Relaxed structures from a DFT study of these cases:
- RuO4 adsorbed on a full inhibitor layer of butanoic acid (bound by nPrCOOH + NH2* → C4H7O2* + NH3; 4.3 per nm²) on amorphous Si3N4 with 4.3 NH2 and 4.3 NH per nm²
- the reaction [C4H6O2]H* + RuO4 → [C4H6O2]ORuO2(OH)* at a full inhibitor layer of butanoic acid (bound by nPrCOOH + NH2* → C4H7O2* + NH3; 4.3 per nm²) on amorphous Si3N4 with 4.3 NH2 and 4.3 NH per nm²
- the reaction RuO4 → RuO4* (in which the surface's Si-N bond parts) at a full inhibitor layer of butanoic acid (bound by nPrCOOH + NH2* → C4H7O2* + NH3; 4.3 per nm²) on amorphous Si3N4 with 4.3 NH2 and 4.3 NH per nm²
- RuO4 adsorbed on a full inhibitor layer of butanoic acid (bound by nPrCOOH + NH2* → C4H7O2* + NH3; 4.3 per nm²), less one molecule per cell, on amorphous Si3N4 with 4.3 NH2 and 4.3 NH per nm²
- the reaction [C4H6O2]H* + RuO4 → [C4H6O2]ORuO2(OH)* at a full inhibitor layer of butanoic acid (bound by nPrCOOH + NH2* → C4H7O2* + NH3; 4.3 per nm²), less one molecule per cell, on amorphous Si3N4 with 4.3 NH2 and 4.3 NH per nm²
- the reaction RuO4 → RuO4* (in which the surface's Si-N bond parts) at a full inhibitor layer of butanoic acid (bound by nPrCOOH + NH2* → C4H7O2* + NH3; 4.3 per nm²), less one molecule per cell, on amorphous Si3N4 with 4.3 NH2 and 4.3 NH per nm²

They can include metastable forms and reference structures, such as a clean host or a free molecule. Learned potentials proposed many of the starting structures, and made any amorphous part.

A slab (C20H53N41O14RuSi31), relaxed in r2SCAN+rVV10 with the first 39 atoms held:
160
Lattice="10.7284 0 0 0.5929 10.8538 0 0 0 27.5" pbc="T T F"
H 2.188 4.547 6
H 5.754 2.33 6.18
H 10.494 4.261 6.169
H 3.997 7.335 6.398
H 6.981 8.052 6.417
H 3.483 2.948 6.589
H 6.258 10.457 6.727
H 5.228 4.859 6.786
Si 1.007 4.577 6.898
H 1.956 8.568 7.009
H 10.335 1.802 7.178
N 3.734 6.919 7.282
Si 5.192 1.868 7.478
N 3.711 2.662 7.536
N 8.811 6.255 7.483
H 2.967 10.382 7.474
N 5.474 0.144 7.553
H 8.732 0.884 7.605
H 11.187 8.916 7.608
N 0.959 6.191 7.706
Si 7.428 7.49 7.714
N 8.138 0.096 7.828
Si 4.791 5.75 7.882
Si 2.231 7.385 7.867
N 10.335 8.554 8.019
N 1.193 3.546 8.275
Si 10.277 6.88 8.401
N 3.258 10.443 8.433
Si 10.619 2.415 8.501
N 6.178 6.616 8.522
Si 6.697 0.455 8.707
N 6.376 2.136 8.839
Si 2.889 3.427 8.774
Si 9.291 9.658 8.783
Si 8.696 4.95 8.914
N 7.897 8.588 8.904
N 9.094 3.269 8.985
N 3.942 4.813 9.137
N 2.371 7.853 9.543
Si 2.267 0.801 9.61
N 0.546 1.141 9.554
Si 3.478 9.262 9.638
Si 7.493 3.033 9.836
N 9.8 5.955 9.794
N 7.268 4.74 9.882
N 3.086 2.268 9.993
N 4.978 8.65 10.036
Si 6.64 8.917 10.036
Si 6.414 6.196 10.216
N 7.105 10.53 10.335
N 9.644 10.535 10.306
Si 3.917 5.097 10.828
N 3.417 10.568 10.806
Si 10.53 0.262 10.885
Si 1.956 7.072 11.108
N 7.039 7.581 11.077
N 4.996 6.297 11.227
N 2.283 5.338 11.27
N 7.779 2.475 11.469
Si 10.014 5.758 11.466
Si 8.425 10.338 11.506
Si 3.671 2.462 11.611
N 4.651 3.812 11.636
Si 4.694 7.942 11.645
N 0.964 9.681 11.603
N 11.102 7.059 11.753
N 10.486 4.11 11.868
N 3.026 8.001 12.145
N 4.753 1.268 12.172
N 10.499 1.363 12.248
Si 4.383 10.716 12.25
Si 9.422 2.743 12.274
Si 1.435 4.236 12.337
N 8.956 8.859 12.332
Si 10.631 8.58 12.425
Si 6.453 1.728 12.519
N 8.7 6.021 12.522
Si 7.927 7.513 12.502
N 2.223 2.707 12.555
H 4.931 4.123 12.563
N 5.272 9.283 12.615
Si 2.133 9.369 12.843
N 7.373 0.363 12.888
Si 1.286 1.395 13.187
N 2.945 10.84 13.307
H 8.76 5.524 13.416
H 5.459 9.185 13.604
H 7.866 10.646 13.724
O 6.264 2.811 13.796
O 9.005 2.792 13.879
O 1.295 4.932 13.858
O 7.004 7.46 13.891
N 0.848 8.829 13.871
O 3.446 5.476 14.221
C 2.291 5.45 14.586
H 0.913 8.178 14.639
O 0.805 1.721 14.731
C 5.655 2.401 14.939
C 8.978 3.45 15.025
C 7.056 8.172 15.035
O 5.311 1.252 15.101
O 8.976 4.666 15.1
O 7.631 9.229 15.137
H 9.368 0.627 15.424
H 7.67 0.995 15.51
H 4.584 4.064 15.563
H 0.769 6.352 15.743
H 5.271 7.31 15.707
C 1.623 1.809 15.821
H 6.3 4.216 15.826
C 5.465 3.516 15.919
C 1.785 5.974 15.897
H 2.899 7.814 15.874
O 2.35 2.751 15.993
C 8.608 1.096 16.052
C 6.273 7.492 16.113
C 8.936 2.569 16.249
H 6.7 6.489 16.218
H 2.57 10.662 16.21
H 1.669 5.088 16.532
C 2.684 6.995 16.571
C 1.474 0.631 16.736
H 9.916 2.688 16.727
O 9.384 7.119 16.685
H 5.826 10.236 16.665
H 0.418 0.349 16.759
H 3.644 6.527 16.797
H 8.231 3.042 16.941
H 4.379 9.312 17.08
H 8.888 10.154 17.204
H 4.629 2.148 17.316
C 5.251 3.041 17.348
C 8.47 0.362 17.381
C 6.228 8.24 17.434
C 5.41 9.524 17.378
H 1.129 8.078 17.634
H 7.249 8.48 17.746
H 6.209 2.74 17.784
H 3.594 4.329 17.839
C 2.059 7.542 17.847
O 10.445 4.89 17.943
O 7.717 5.277 17.929
H 9.363 0.465 18.004
H 7.625 0.748 17.957
Ru 9.219 6.046 17.976
C 2.043 0.835 18.132
H 3.108 1.063 18.052
C 4.593 4.102 18.218
H 5.176 5.027 18.229
H 5.818 7.567 18.195
H 1.436 2.897 18.42
H 2.732 8.235 18.356
H 5.377 10.006 18.356
H 1.828 6.733 18.545
H 2.562 10.739 18.67
C 1.338 1.933 18.919
H 0.272 1.719 19.033
H 4.492 3.762 19.25
O 9.335 6.921 19.41
H 1.764 2.031 19.919

A slab (C20H53N41O14RuSi31), relaxed in r2SCAN+rVV10 with the first 39 atoms held:
160
Lattice="10.7284 0 0 0.5929 10.8538 0 0 0 27.5" pbc="T T F"
H 2.188 4.547 6
H 5.754 2.33 6.18
H 10.494 4.261 6.169
H 3.997 7.335 6.398
H 6.981 8.052 6.417
H 3.483 2.948 6.589
H 6.258 10.457 6.727
H 5.228 4.859 6.786
Si 1.007 4.577 6.898
H 1.956 8.568 7.009
H 10.335 1.802 7.178
N 3.734 6.919 7.282
Si 5.192 1.868 7.478
N 3.711 2.662 7.536
N 8.811 6.255 7.483
H 2.967 10.382 7.474
N 5.474 0.144 7.553
H 8.732 0.884 7.605
H 11.187 8.916 7.608
N 0.959 6.191 7.706
Si 7.428 7.49 7.714
N 8.138 0.096 7.828
Si 4.791 5.75 7.882
Si 2.231 7.385 7.867
N 10.335 8.554 8.019
N 1.193 3.546 8.275
Si 10.277 6.88 8.401
N 3.258 10.443 8.433
Si 10.619 2.415 8.501
N 6.178 6.616 8.522
Si 6.697 0.455 8.707
N 6.376 2.136 8.839
Si 2.889 3.427 8.774
Si 9.291 9.658 8.783
Si 8.696 4.95 8.914
N 7.897 8.588 8.904
N 9.094 3.269 8.985
N 3.942 4.813 9.137
N 2.371 7.853 9.543
Si 2.267 0.801 9.611
N 0.546 1.142 9.556
Si 3.478 9.262 9.638
Si 7.494 3.033 9.837
N 9.802 5.954 9.792
N 7.268 4.739 9.882
N 3.083 2.271 9.999
N 4.977 8.648 10.035
Si 6.638 8.916 10.033
Si 6.413 6.195 10.215
N 7.104 10.529 10.333
N 9.644 10.539 10.306
Si 3.918 5.097 10.828
N 3.419 10.568 10.806
Si 10.531 0.265 10.887
Si 1.958 7.073 11.108
N 7.037 7.58 11.074
N 4.996 6.296 11.228
N 2.285 5.338 11.274
N 7.779 2.473 11.471
Si 10.018 5.757 11.464
Si 8.424 10.335 11.502
Si 3.67 2.464 11.617
N 4.653 3.811 11.638
Si 4.696 7.942 11.644
N 0.965 9.681 11.597
N 11.104 7.061 11.75
N 10.491 4.109 11.866
N 3.027 8.003 12.144
N 4.752 1.269 12.18
Si 4.383 10.715 12.249
N 10.503 1.364 12.256
Si 9.426 2.745 12.276
Si 1.436 4.241 12.346
N 8.955 8.856 12.327
Si 10.631 8.581 12.421
Si 6.456 1.724 12.521
N 8.701 6.018 12.514
Si 7.927 7.507 12.494
N 2.229 2.713 12.573
H 4.939 4.124 12.561
N 5.274 9.283 12.613
Si 2.133 9.371 12.839
N 7.37 0.356 12.886
Si 1.287 1.395 13.2
N 2.944 10.841 13.305
H 8.763 5.523 13.411
H 5.484 9.187 13.597
H 7.843 10.626 13.712
O 6.263 2.798 13.807
O 9.003 2.799 13.877
O 1.28 4.957 13.856
O 6.999 7.445 13.881
N 0.845 8.837 13.867
O 3.422 5.514 14.245
C 2.257 5.508 14.585
H 0.912 8.188 14.635
O 0.821 1.772 14.734
C 5.649 2.386 14.946
C 8.945 3.477 15.011
C 7.082 8.133 15.037
O 5.348 1.228 15.128
O 8.959 4.693 15.07
O 7.636 9.202 15.134
H 7.907 0.927 15.299
H 4.485 4.019 15.492
H 9.568 0.666 15.728
H 0.719 6.465 15.676
H 6.179 4.254 15.802
H 5.367 7.17 15.766
C 1.555 1.864 15.879
C 5.377 3.516 15.89
C 1.726 6.079 15.864
H 2.845 7.924 15.854
H 2.774 0.193 16.038
C 8.639 1.121 16.078
C 6.37 7.412 16.138
C 8.827 2.622 16.245
H 6.865 6.439 16.232
O 1.885 2.938 16.309
H 1.674 10.683 16.296
C 1.866 0.551 16.542
H 1.577 5.209 16.513
C 2.625 7.098 16.543
H 5.824 10.124 16.65
H 9.725 2.842 16.836
H 8.004 3.054 16.824
H 3.584 6.627 16.769
O 9.414 7.084 16.814
H 4.43 9.15 17.131
H 4.501 2.191 17.312
C 5.137 3.078 17.326
H 8.816 10.238 17.296
C 8.166 0.47 17.373
C 5.456 9.415 17.392
C 6.328 8.169 17.453
H 7.125 0.73 17.577
H 1.062 8.165 17.614
H 7.345 8.456 17.736
H 6.084 2.769 17.78
H 3.499 4.407 17.783
C 1.995 7.632 17.822
C 2.088 0.679 18.044
O 10.487 4.837 18.02
O 7.759 5.224 18.025
H 5.097 5.087 18.144
Ru 9.261 5.992 18.089
H 8.764 0.79 18.229
H 2.81 1.477 18.229
C 4.496 4.174 18.162
H 5.962 7.492 18.232
H 2.662 8.321 18.342
H 5.434 9.925 18.357
H 3.132 10.609 18.407
H 0.335 1.882 18.473
H 1.767 6.813 18.51
H 0.091 0.142 18.678
C 0.806 0.956 18.812
H 4.394 3.867 19.205
O 9.384 6.837 19.54
H 1 1.059 19.881

A slab (C20H53N41O10Si31), relaxed in r2SCAN+rVV10 with the first 39 atoms held:
155
Lattice="10.7284 0 0 0.5929 10.8538 0 0 0 27.5" pbc="T T F"
H 2.188 4.547 6
H 5.754 2.33 6.18
H 10.494 4.261 6.169
H 3.997 7.335 6.398
H 6.981 8.052 6.417
H 3.483 2.948 6.589
H 6.258 10.457 6.727
H 5.228 4.859 6.786
Si 1.007 4.577 6.898
H 1.956 8.568 7.009
H 10.335 1.802 7.178
N 3.734 6.919 7.282
Si 5.192 1.868 7.478
N 3.711 2.662 7.536
N 8.811 6.255 7.483
H 2.967 10.382 7.474
N 5.474 0.144 7.553
H 8.732 0.884 7.605
H 11.187 8.916 7.608
N 0.959 6.191 7.706
Si 7.428 7.49 7.714
N 8.138 0.096 7.828
Si 4.791 5.75 7.882
Si 2.231 7.385 7.867
N 10.335 8.554 8.019
N 1.193 3.546 8.275
Si 10.277 6.88 8.401
N 3.258 10.443 8.433
Si 10.619 2.415 8.501
N 6.178 6.616 8.522
Si 6.697 0.455 8.707
N 6.376 2.136 8.839
Si 2.889 3.427 8.774
Si 9.291 9.658 8.783
Si 8.696 4.95 8.914
N 7.897 8.588 8.904
N 9.094 3.269 8.985
N 3.942 4.813 9.137
N 2.371 7.853 9.543
Si 2.269 0.801 9.61
N 0.548 1.143 9.555
Si 3.478 9.264 9.64
Si 7.493 3.034 9.836
N 9.803 5.954 9.791
N 7.27 4.741 9.884
N 3.086 2.269 9.995
N 4.978 8.652 10.034
Si 6.637 8.921 10.033
Si 6.413 6.196 10.215
N 7.107 10.533 10.336
N 9.647 10.538 10.304
Si 3.919 5.092 10.829
N 3.415 10.57 10.809
Si 10.532 0.263 10.883
Si 1.962 7.069 11.108
N 7.024 7.588 11.083
N 4.996 6.292 11.227
N 2.286 5.334 11.277
N 7.778 2.472 11.47
Si 10.015 5.759 11.462
Si 8.429 10.337 11.504
Si 3.672 2.459 11.613
N 4.653 3.807 11.638
Si 4.704 7.94 11.64
N 0.968 9.682 11.599
N 11.107 7.056 11.75
N 10.485 4.11 11.865
N 3.033 7.998 12.142
N 4.755 1.264 12.176
N 10.499 1.361 12.251
Si 9.423 2.743 12.274
Si 1.433 4.233 12.341
N 8.963 8.857 12.32
Si 4.385 10.711 12.252
Si 10.636 8.578 12.418
Si 6.455 1.722 12.52
N 8.696 6.024 12.505
Si 7.929 7.516 12.497
N 2.224 2.705 12.559
H 4.927 4.12 12.566
N 5.274 9.279 12.62
Si 2.138 9.365 12.837
N 7.38 0.36 12.891
Si 1.287 1.389 13.187
N 2.946 10.835 13.31
H 8.742 5.516 13.396
H 5.461 9.164 13.608
H 7.902 10.654 13.736
O 6.267 2.801 13.798
O 9.024 2.796 13.887
O 1.275 4.922 13.868
O 7.026 7.479 13.906
N 0.853 8.821 13.867
O 3.43 5.431 14.244
C 2.273 5.423 14.604
H 0.931 8.149 14.614
O 0.816 1.713 14.737
C 5.661 2.399 14.944
C 8.962 3.52 14.993
O 8.904 4.734 15.005
O 5.314 1.253 15.12
C 7.227 8.105 15.084
O 7.849 9.137 15.191
H 9.364 0.732 15.497
H 7.671 1.105 15.617
H 4.603 4.077 15.567
C 1.647 1.785 15.816
H 6.322 4.217 15.807
H 0.76 6.342 15.779
H 2.889 7.804 15.821
C 5.483 3.523 15.915
C 1.778 5.964 15.916
H 5.594 7.025 15.86
O 2.361 2.736 16.002
C 8.624 1.224 16.132
H 2.594 10.625 16.145
C 6.574 7.363 16.213
C 8.964 2.703 16.262
H 7.164 6.447 16.34
C 2.701 6.998 16.541
H 1.673 5.094 16.577
C 1.525 0.585 16.708
H 9.967 2.831 16.692
H 3.673 6.536 16.73
H 6.043 10.132 16.7
H 0.468 0.311 16.761
H 8.292 3.212 16.959
H 4.612 9.154 17.032
H 4.549 2.256 17.342
C 5.284 3.059 17.347
H 8.917 10.324 17.348
C 5.615 9.406 17.391
C 8.528 0.532 17.485
C 6.479 8.156 17.508
H 6.215 2.628 17.729
H 1.184 8.086 17.65
C 2.128 7.565 17.831
H 7.486 8.433 17.832
H 3.835 4.548 17.926
H 3.221 0.92 17.972
H 9.45 0.635 18.064
C 2.15 0.747 18.086
H 7.718 0.951 18.089
H 5.507 5.033 18.233
C 4.814 4.187 18.252
H 6.075 7.495 18.28
H 2.818 8.272 18.295
H 1.666 2.833 18.431
H 5.504 9.894 18.361
H 1.933 6.768 18.554
H 2.64 10.649 18.615
C 1.527 1.865 18.915
H 0.455 1.705 19.054
H 4.719 3.857 19.288
H 1.984 1.918 19.904

A slab (C20H53N41O10Si31), relaxed in r2SCAN+rVV10 with the first 39 atoms held:
155
Lattice="10.7284 0 0 0.5929 10.8538 0 0 0 27.5" pbc="T T F"
H 2.188 4.547 6
H 5.754 2.33 6.18
H 10.494 4.261 6.169
H 3.997 7.335 6.398
H 6.981 8.052 6.417
H 3.483 2.948 6.589
H 6.258 10.457 6.727
H 5.228 4.859 6.786
Si 1.007 4.577 6.898
H 1.956 8.568 7.009
H 10.335 1.802 7.178
N 3.734 6.919 7.282
Si 5.192 1.868 7.478
N 3.711 2.662 7.536
N 8.811 6.255 7.483
H 2.967 10.382 7.474
N 5.474 0.144 7.553
H 8.732 0.884 7.605
H 11.187 8.916 7.608
N 0.959 6.191 7.706
Si 7.428 7.49 7.714
N 8.138 0.096 7.828
Si 4.791 5.75 7.882
Si 2.231 7.385 7.867
N 10.335 8.554 8.019
N 1.193 3.546 8.275
Si 10.277 6.88 8.401
N 3.258 10.443 8.433
Si 10.619 2.415 8.501
N 6.178 6.616 8.522
Si 6.697 0.455 8.707
N 6.376 2.136 8.839
Si 2.889 3.427 8.774
Si 9.291 9.658 8.783
Si 8.696 4.95 8.914
N 7.897 8.588 8.904
N 9.094 3.269 8.985
N 3.942 4.813 9.137
N 2.371 7.853 9.543
Si 2.274 0.8 9.612
N 0.555 1.15 9.558
Si 3.476 9.262 9.636
Si 7.492 3.037 9.834
N 9.806 5.953 9.79
N 7.267 4.742 9.878
N 3.088 2.27 9.995
N 4.975 8.646 10.018
Si 6.631 8.925 10.031
Si 6.414 6.197 10.219
N 7.106 10.535 10.329
N 9.652 10.563 10.289
Si 3.919 5.086 10.829
N 3.424 10.565 10.806
Si 10.541 0.265 10.882
Si 1.957 7.068 11.11
N 7.001 7.603 11.104
N 4.996 6.287 11.229
N 2.287 5.331 11.282
N 7.768 2.484 11.474
Si 10.007 5.757 11.463
Si 8.438 10.339 11.478
Si 3.667 2.459 11.614
N 4.657 3.803 11.648
Si 4.711 7.94 11.628
N 0.979 9.674 11.572
N 11.103 7.052 11.764
N 10.482 4.111 11.879
N 3.037 7.993 12.139
N 4.754 1.262 12.168
N 10.499 1.356 12.261
Si 9.421 2.741 12.283
N 8.974 8.866 12.273
Si 4.39 10.706 12.253
Si 1.431 4.236 12.351
Si 10.641 8.586 12.416
Si 6.45 1.72 12.503
N 8.652 6.001 12.463
Si 7.952 7.523 12.49
N 2.222 2.705 12.565
H 4.88 4.124 12.588
N 5.274 9.276 12.613
Si 2.145 9.37 12.824
N 7.395 0.366 12.867
Si 1.29 1.385 13.197
N 2.95 10.841 13.302
H 8.685 5.507 13.365
H 5.562 9.146 13.575
H 7.875 10.679 13.711
O 6.235 2.704 13.864
O 9.024 2.785 13.894
O 1.289 4.952 13.873
N 0.851 8.871 13.85
O 7.169 7.693 13.988
O 3.491 5.088 14.263
C 2.347 5.303 14.612
H 0.859 8.236 14.631
O 0.84 1.787 14.736
H 4.047 7.499 14.834
O 8.542 4.713 14.933
O 5.424 0.965 15.035
C 5.664 2.154 14.955
C 8.792 3.527 14.968
O 9.191 7.669 14.967
C 7.995 7.833 15.055
H 9.437 0.841 15.48
H 2.863 8.576 15.592
H 4.396 3.607 15.734
H 1.094 6.6 15.731
C 3.647 7.841 15.79
H 2.908 0.303 15.932
H 7.742 0.986 15.882
C 1.476 1.828 15.93
C 1.956 5.95 15.909
C 5.352 3.152 16.025
H 6.079 3.968 15.979
H 6.45 8.845 16.127
C 8.746 1.255 16.217
H 1.872 10.581 16.161
C 8.899 2.771 16.264
C 7.3 8.189 16.332
H 4.438 8.362 16.327
C 1.972 0.517 16.468
O 1.579 2.875 16.52
H 1.572 5.132 16.527
H 6.099 6.405 16.478
H 9.895 3.03 16.647
C 3.108 6.667 16.597
H 3.911 5.948 16.78
H 8.02 8.734 16.946
H 8.192 3.23 16.961
C 6.844 6.931 17.082
H 7.7 6.256 17.178
H 4.628 1.631 17.336
C 5.249 2.526 17.407
H 9.59 10.404 17.544
C 9.003 0.641 17.588
H 2.767 7.007 17.58
H 6.237 2.181 17.728
C 2.204 0.545 17.975
H 9.975 0.954 17.977
H 4.61 10.216 17.974
H 3.655 3.787 18.145
H 2.692 1.485 18.238
H 3.144 9.27 18.233
H 8.248 0.953 18.315
C 4.669 3.492 18.429
H 5.392 7.91 18.368
H 1.241 0.555 18.491
H 5.275 4.398 18.499
C 6.282 7.282 18.451
C 3.629 10.222 18.459
H 6.004 6.388 19.011
H 7.02 7.829 19.044
H 4.625 3.042 19.423
H 3.79 10.268 19.538

A slab (C20H53N41O14RuSi31), relaxed in r2SCAN+rVV10 with the first 39 atoms held:
160
Lattice="10.7284 0 0 0.5929 10.8538 0 0 0 27.5" pbc="T T F"
H 2.188 4.547 6
H 5.754 2.33 6.18
H 10.494 4.261 6.169
H 3.997 7.335 6.398
H 6.981 8.052 6.417
H 3.483 2.948 6.589
H 6.258 10.457 6.727
H 5.228 4.859 6.786
Si 1.007 4.577 6.898
H 1.956 8.568 7.009
H 10.335 1.802 7.178
N 3.734 6.919 7.282
Si 5.192 1.868 7.478
N 3.711 2.662 7.536
N 8.811 6.255 7.483
H 2.967 10.382 7.474
N 5.474 0.144 7.553
H 8.732 0.884 7.605
H 11.187 8.916 7.608
N 0.959 6.191 7.706
Si 7.428 7.49 7.714
N 8.138 0.096 7.828
Si 4.791 5.75 7.882
Si 2.231 7.385 7.867
N 10.335 8.554 8.019
N 1.193 3.546 8.275
Si 10.277 6.88 8.401
N 3.258 10.443 8.433
Si 10.619 2.415 8.501
N 6.178 6.616 8.522
Si 6.697 0.455 8.707
N 6.376 2.136 8.839
Si 2.889 3.427 8.774
Si 9.291 9.658 8.783
Si 8.696 4.95 8.914
N 7.897 8.588 8.904
N 9.094 3.269 8.985
N 3.942 4.813 9.137
N 2.371 7.853 9.543
Si 2.274 0.8 9.611
N 0.555 1.147 9.557
Si 3.48 9.261 9.636
Si 7.493 3.035 9.832
N 9.799 5.959 9.792
N 7.268 4.741 9.881
N 3.093 2.268 9.991
N 4.978 8.643 10.024
Si 6.636 8.919 10.037
Si 6.414 6.197 10.219
N 7.107 10.533 10.333
N 9.65 10.555 10.294
Si 3.917 5.093 10.828
N 3.428 10.566 10.806
Si 10.541 0.259 10.88
Si 1.952 7.074 11.112
N 7.019 7.591 11.1
N 4.995 6.291 11.231
N 2.284 5.336 11.278
N 7.774 2.475 11.467
Si 10.002 5.758 11.464
Si 8.435 10.339 11.487
Si 3.673 2.461 11.608
N 4.655 3.809 11.643
Si 4.701 7.941 11.635
N 0.978 9.669 11.573
N 10.474 4.101 11.844
N 11.099 7.053 11.767
N 3.031 7.995 12.147
N 4.756 1.266 12.168
N 10.503 1.353 12.257
Si 9.421 2.737 12.271
Si 1.419 4.227 12.319
N 8.967 8.868 12.293
Si 4.391 10.71 12.252
Si 10.636 8.587 12.423
Si 6.45 1.729 12.503
N 2.222 2.707 12.546
N 8.664 6.001 12.495
Si 7.948 7.518 12.503
H 4.909 4.123 12.576
N 5.272 9.277 12.611
Si 2.141 9.376 12.83
N 7.384 0.369 12.873
Si 1.294 1.391 13.184
N 2.952 10.844 13.302
H 8.758 5.533 13.407
H 5.577 9.147 13.567
H 7.894 10.696 13.729
O 6.26 2.762 13.823
O 1.219 4.913 13.842
O 9.032 2.778 13.883
N 0.844 8.884 13.854
O 7.119 7.678 13.975
O 3.384 5.231 14.33
C 2.212 5.321 14.628
O 0.879 1.77 14.741
H 0.84 8.298 14.671
C 5.716 2.268 14.959
C 8.958 3.493 14.999
O 8.83 4.698 15.019
O 9.094 7.734 15.041
O 5.394 1.103 15.07
C 7.891 7.859 15.078
H 3.802 7.514 15.21
H 9.465 0.752 15.37
H 0.908 6.643 15.676
H 7.781 0.997 15.77
C 1.699 1.869 15.816
H 4.7 3.89 15.798
C 1.678 5.901 15.907
C 5.593 3.297 16.037
H 6.433 3.992 15.954
C 8.799 1.168 16.129
O 2.209 2.927 16.106
H 2.596 8.506 16.071
H 6.228 8.785 16.059
H 2.77 0.134 16.193
C 3.369 7.744 16.185
C 9.051 2.666 16.259
C 7.127 8.218 16.315
H 1.134 5.098 16.412
H 1.632 10.784 16.373
C 1.866 0.606 16.603
H 10.063 2.845 16.646
H 5.979 6.411 16.609
C 2.765 6.486 16.789
H 4.142 8.143 16.839
H 3.559 5.744 16.945
H 7.778 8.855 16.915
H 8.387 3.128 16.995
C 6.757 6.972 17.137
H 7.633 6.318 17.195
H 9.511 10.216 17.324
C 5.49 2.673 17.421
C 8.991 0.443 17.455
H 6.3 1.949 17.549
H 4.565 2.098 17.475
H 2.327 4.085 17.765
H 9.974 0.653 17.882
O 2.219 6.897 18.044
C 2.02 0.834 18.104
H 8.247 0.747 18.195
H 2.839 1.53 18.288
H 4.742 4.447 18.427
H 1.128 1.336 18.49
C 5.544 3.711 18.529
H 6.493 4.252 18.514
C 6.301 7.361 18.536
H 5.474 8.075 18.509
H 3.784 9.918 18.529
O 2.035 4.108 18.691
H 2.048 9.663 18.659
C 2.848 10.383 18.847
H 5.964 6.495 19.105
H 7.12 7.828 19.089
H 5.434 3.251 19.512
Ru 1.681 5.786 19.458
O 10.74 5.921 19.571
H 2.908 10.547 19.924
O 2.821 6.001 20.669

A slab (C16H48N42O12RuSi31), relaxed in r2SCAN+rVV10 with the first 39 atoms held:
150
Lattice="10.7284 0 0 0.5929 10.8538 0 0 0 27.5" pbc="T T F"
H 2.188 4.547 6
H 5.754 2.33 6.18
H 10.494 4.261 6.169
H 3.997 7.335 6.398
H 6.981 8.052 6.417
H 3.483 2.948 6.589
H 6.258 10.457 6.727
H 5.228 4.859 6.786
Si 1.007 4.577 6.898
H 1.956 8.568 7.009
H 10.335 1.802 7.178
N 3.734 6.919 7.282
Si 5.192 1.868 7.478
N 3.711 2.662 7.536
N 8.811 6.255 7.483
H 2.967 10.382 7.474
N 5.474 0.144 7.553
H 8.732 0.884 7.605
H 11.187 8.916 7.608
N 0.959 6.191 7.706
Si 7.428 7.49 7.714
N 8.138 0.096 7.828
Si 4.791 5.75 7.882
Si 2.231 7.385 7.867
N 10.335 8.554 8.019
N 1.193 3.546 8.275
Si 10.277 6.88 8.401
N 3.258 10.443 8.433
Si 10.619 2.415 8.501
N 6.178 6.616 8.522
Si 6.697 0.455 8.707
N 6.376 2.136 8.839
Si 2.889 3.427 8.774
Si 9.291 9.658 8.783
Si 8.696 4.95 8.914
N 7.897 8.588 8.904
N 9.094 3.269 8.985
N 3.942 4.813 9.137
N 2.371 7.853 9.543
Si 2.268 0.799 9.613
N 0.549 1.141 9.554
Si 3.475 9.259 9.636
Si 7.488 3.034 9.837
N 9.801 5.959 9.784
N 7.265 4.743 9.874
N 3.086 2.267 9.997
N 4.978 8.643 10.024
Si 6.639 8.922 10.038
Si 6.419 6.199 10.221
N 7.108 10.533 10.339
N 9.649 10.536 10.297
Si 3.929 5.087 10.83
N 3.425 10.56 10.809
Si 10.526 0.275 10.888
Si 1.962 7.071 11.108
N 7.021 7.595 11.099
N 5.002 6.291 11.229
N 2.3 5.343 11.271
Si 10.032 5.753 11.45
N 7.754 2.478 11.467
Si 8.44 10.328 11.495
Si 3.666 2.455 11.619
N 4.662 3.796 11.64
Si 4.701 7.939 11.642
N 0.964 9.694 11.609
N 11.106 7.06 11.747
N 10.532 4.124 11.83
N 3.03 8.003 12.142
N 4.745 1.255 12.182
N 10.476 1.381 12.242
Si 9.414 2.789 12.297
Si 1.452 4.247 12.337
N 8.967 8.852 12.315
Si 4.373 10.706 12.269
Si 10.639 8.578 12.426
Si 6.447 1.716 12.5
N 8.68 5.989 12.464
Si 7.95 7.497 12.5
N 2.22 2.705 12.568
H 4.889 4.115 12.581
N 5.265 9.277 12.617
N 7.409 0.373 12.876
Si 2.13 9.368 12.851
Si 1.26 1.398 13.182
H 8.615 5.339 13.246
N 2.928 10.849 13.312
H 5.595 9.149 13.564
H 7.875 10.7 13.728
O 6.234 2.681 13.867
N 9.011 3.297 13.887
O 1.372 4.939 13.885
N 0.848 8.817 13.87
O 7.104 7.639 13.955
O 3.59 5.237 14.074
H 8.39 2.723 14.439
H 9.837 3.515 14.433
C 2.478 5.308 14.554
H 0.895 8.126 14.604
O 0.677 1.679 14.707
C 5.741 2.108 14.998
H 3.636 7.97 14.953
O 5.632 0.907 15.118
O 9.024 7.475 15.109
C 7.848 7.754 15.086
H 4.423 3.566 15.662
C 1.385 1.687 15.864
H 6.435 9.102 15.895
O 2.353 2.384 16.026
C 5.354 3.117 16.026
H 6.084 3.932 16.008
C 2.196 5.761 15.958
H 1.232 6.278 15.985
C 3.401 7.995 16.021
H 2.454 8.525 16.15
C 7.054 8.269 16.249
H 9.43 9.775 16.291
H 4.263 6.06 16.431
H 1.41 10.609 16.375
H 2.039 4.83 16.515
H 6.358 7.469 16.526
H 4.17 8.585 16.521
C 3.315 6.583 16.585
O 10.388 4.258 16.734
O 8.27 2.514 16.761
H 8.071 10.776 16.82
C 0.795 0.737 16.863
O 7.795 5.222 16.892
H 10.456 0.971 16.951
C 8.729 9.954 17.11
H 4.406 1.743 17.35
C 5.154 2.533 17.414
Ru 8.845 3.987 17.366
C 7.918 8.701 17.423
H 3.148 6.626 17.665
H 8.583 7.878 17.7
H 6.081 2.058 17.75
H 9.306 10.276 17.98
H 2.57 0.622 18.051
H 3.751 4.023 18.107
C 1.494 0.729 18.212
H 7.265 8.886 18.28
C 4.709 3.593 18.409
H 1.491 2.88 18.48
H 5.431 4.413 18.473
H 1.763 10.697 18.766
C 1.21 1.981 19.031
O 8.919 3.921 19.05
H 0.147 2.052 19.278
H 4.588 3.176 19.41
H 1.765 1.978 19.97
